Relaxed surfaces of NiP (Cmc21)

Miller indices refer to the conventional cell with roughly a = 10.2 Å, b = 6.0 Å, c = 4.9 Å. A slab's termination, or an adsorbate's site, needn't be the most stable one. Unless it was free, the lattice is the bulk crystal's, which may come from another functional.

A (100) slab (18 Ni and 18 P atoms), relaxed in r2SCAN with the first 12 atoms held:
36
Lattice="4.9408 0 0 0 5.8901 0 0 0 27.6507" pbc="T T F"
P 4.07 1.11 12.04
Ni 2.379 2.634 12.04
Ni 4.85 3.256 12.04
P 1.6 4.78 12.04
Ni 2.529 0.332 13.518
Ni 0.059 5.558 13.518
P 0.864 1.84 13.657
P 3.335 4.05 13.657
P 3.335 1.105 15.471
P 0.864 4.785 15.471
Ni 0.059 2.613 15.611
Ni 2.529 3.277 15.611
P 1.528 1.729 6.975
P 3.998 4.161 6.975
Ni 4.799 0.309 7.371
Ni 2.329 5.581 7.371
Ni 0.003 2.597 8.45
Ni 2.473 3.293 8.45
P 3.216 1.208 8.597
P 0.745 4.682 8.597
P 0.9 1.851 10.394
P 3.37 4.039 10.394
Ni 2.54 0.324 10.579
Ni 0.07 5.566 10.579
Ni 4.877 0.25 17.069
P 1.542 1.899 17.11
P 4.012 3.991 17.11
Ni 2.407 5.64 17.069
P 3.469 1.117 18.794
Ni 0.152 2.678 18.832
Ni 2.622 3.212 18.832
P 0.999 4.773 18.794
Ni 0.086 0.329 20.068
Ni 2.557 5.561 20.068
P 1.725 1.737 20.466
P 4.196 4.153 20.466

A (310) slab (24 Ni and 24 P atoms), relaxed in r2SCAN:
48
Lattice="4.9408 0 0 0 10.1763 0 0 0 24.688" pbc="T T F"
P 0.915 3.425 7.106
P 1.564 6.678 7.065
P 0.689 9.938 7.061
Ni 4.919 5.406 8.035
Ni 4.855 8.035 8.013
Ni 2.277 8.657 8.025
Ni 2.538 2.118 8.124
Ni 0.14 1.617 8.227
Ni 2.373 4.77 8.218
P 3.706 0.01 8.555
P 3.224 6.75 8.725
P 4.07 3.493 8.825
P 0.971 8.423 9.943
P 1.573 1.577 9.996
P 0.957 4.937 9.991
Ni 4.846 0.187 10.699
Ni 2.526 3.517 10.658
Ni 0.054 2.994 10.874
Ni 2.517 7.069 10.887
Ni 2.355 9.891 11.075
Ni 0.062 6.606 11.159
P 3.367 1.682 11.724
P 4.007 8.534 11.793
P 3.388 5.177 11.857
P 0.918 9.959 12.831
P 1.536 6.602 12.895
P 0.896 3.278 12.964
Ni 2.532 8.53 13.529
Ni 4.825 5.245 13.613
Ni 2.525 1.966 13.814
Ni 0.047 8.067 13.801
Ni 0.056 1.443 14.03
Ni 2.376 4.773 13.989
P 3.427 0.023 14.697
P 4.043 3.383 14.692
P 3.441 6.713 14.745
P 1.6 1.467 15.863
P 0.754 8.386 15.963
P 1.235 4.95 16.133
Ni 4.844 0.19 16.47
Ni 2.611 3.343 16.461
Ni 0.068 2.842 16.564
Ni 4.747 6.479 16.663
Ni 2.384 7.101 16.675
Ni 2.448 9.73 16.653
P 3.386 1.535 17.582
P 3.16 5.199 17.627
P 4.034 8.458 17.623
